Relaxed crystal structures

Ga14Se19 (C2), relaxed in r2SCAN+rVV10:
{"group": "C2", "cell": {"a": 13.034, "b": 13.482, "c": 9.413, "beta": 93.34}, "sites": [["Ga", "4c", 0.0783, 0, 0.929], ["Ga", "4c", 0.7648, 0.8474, 0.3474], ["Ga", "4c", 0.597, 0.0228, 0.0567], ["Ga", "4c", 0.7733, 0.1333, 0.3811], ["Ga", "4c", 0.7495, 0.0873, 0.7568], ["Ga", "4c", 0.5409, 0.6998, 0.3347], ["Ga", "4c", 0.4613, 0.2237, 0.1645], ["Se", "4c", 0.6559, -0.0046, 0.3169], ["Se", "4c", 0.8712, 0.049, 0.5752], ["Se", "4c", 0.6698, 0.7469, 0.1684], ["Se", "4c", 0.6304, 0.206, 0.0705], ["Se", "4c", 0.9378, 0.8836, 0.2705], ["Se", "4c", 0.7562, 0.9608, 0.9376], ["Se", "4c", 0.8895, 0.1598, 0.1868], ["Se", "4c", 0.7998, 0.7913, 0.5842], ["Se", "4c", 0.5774, 0.0981, 0.6737], ["Se", "2b", 0, 0.321, 0.5]]}

GaSe (C2/c), relaxed in r2SCAN+rVV10:
{"group": "C2/c", "cell": {"a": 10.89, "b": 10.627, "c": 14.205, "beta": 98.86}, "sites": [["Ga", "8f", 0.5255, 0.1917, 0.1214], ["Ga", "8f", 0.2593, 0.0613, 0.6243], ["Ga", "8f", 0.4012, 0.2033, 0.8528], ["Ga", "8f", 0.1453, 0.0453, 0.3451], ["Se", "4e", 0, 0.9052, 0.25], ["Se", "4e", 0, 0.4334, 0.25], ["Se", "8f", 0.2003, 0.4333, 0.048], ["Se", "8f", 0.2548, 0.1639, 0.2379], ["Se", "8f", 0.4497, 0.3256, 0.5471]]}

Ga10Se13 (R3), relaxed in r2SCAN+rVV10:
{"group": "R3", "cell": {"a": 10.12, "c": 42.371}, "sites": [["Ga", "3a", "1/3", "2/3", 0.028], ["Ga", "3a", "1/3", "2/3", 0.9706], ["Ga", "9b", 0.6135, 0.5151, 0.0283], ["Ga", "9b", 0.6134, 0.5152, 0.9707], ["Ga", "9b", 0.2896, 0.869, 0.1052], ["Ga", "9b", 0.7266, 0.1482, 0.1061], ["Ga", "9b", 0.2905, 0.8697, 0.8934], ["Ga", "9b", 0.726, 0.1465, 0.8932], ["Se", "9b", 0.2727, 0.8574, 0.0479], ["Se", "9b", 0.7246, 0.1319, 0.0488], ["Se", "9b", 0.2732, 0.8577, 0.9507], ["Se", "9b", 0.7247, 0.1314, 0.9504], ["Se", "3a", "2/3", "1/3", 0.1287], ["Se", "3a", "2/3", "1/3", 0.8711], ["Se", "9b", 0.3764, 0.4733, 0.1275], ["Se", "9b", 0.3756, 0.4727, 0.8712], ["Se", "9b", 0.8185, 0.7751, 0.1259], ["Se", "9b", 0.8178, 0.7731, 0.8726]]}

Ga7Se10 (C2), relaxed in r2SCAN+rVV10:
{"group": "C2", "cell": {"a": 13.812, "b": 13.352, "c": 9.654, "beta": 88.48}, "sites": [["Ga", "4c", 0.9215, 0.751, 0.4525], ["Ga", "4c", 0.7479, 0.8658, 0.3319], ["Ga", "4c", 0.6364, 0.0357, 0.0701], ["Ga", "4c", 0.8036, 0.1369, 0.3759], ["Ga", "4c", 0.7666, 0.0962, 0.7673], ["Ga", "4c", 0.5332, 0.7152, 0.3279], ["Ga", "4c", 0.4479, 0.2296, 0.143], ["Se", "4c", 0.6649, 0.0248, 0.3291], ["Se", "4c", 0.8794, 0.0622, 0.5762], ["Se", "4c", 0.6689, 0.763, 0.1673], ["Se", "4c", 0.6212, 0.2213, 0.0832], ["Se", "4c", 0.9207, 0.8838, 0.2665], ["Se", "4c", 0.7815, 0.9858, 0.9524], ["Se", "4c", 0.9107, 0.1563, 0.186], ["Se", "4c", 0.7718, 0.8018, 0.5683], ["Se", "4c", 0.5994, 0.0997, 0.6935], ["Se", "2b", 0, 0.3367, 0.5], ["Se", "2a", 0, 0.4416, 0]]}

Ga5Se7 (R-3), relaxed in r2SCAN+rVV10:
{"group": "R-3", "cell": {"a": 9.854, "c": 21.128}, "sites": [["Ga", "6c", 0, 0, 0.0587], ["Ga", "18f", 0.2382, 0.2151, 0.2157], ["Ga", "6c", 0, 0, 0.4419], ["Se", "6c", 0, 0, 0.2602], ["Se", "18f", 0.2462, 0.2199, 0.1008], ["Se", "18f", 0.3116, 0.4371, 0.2787]]}
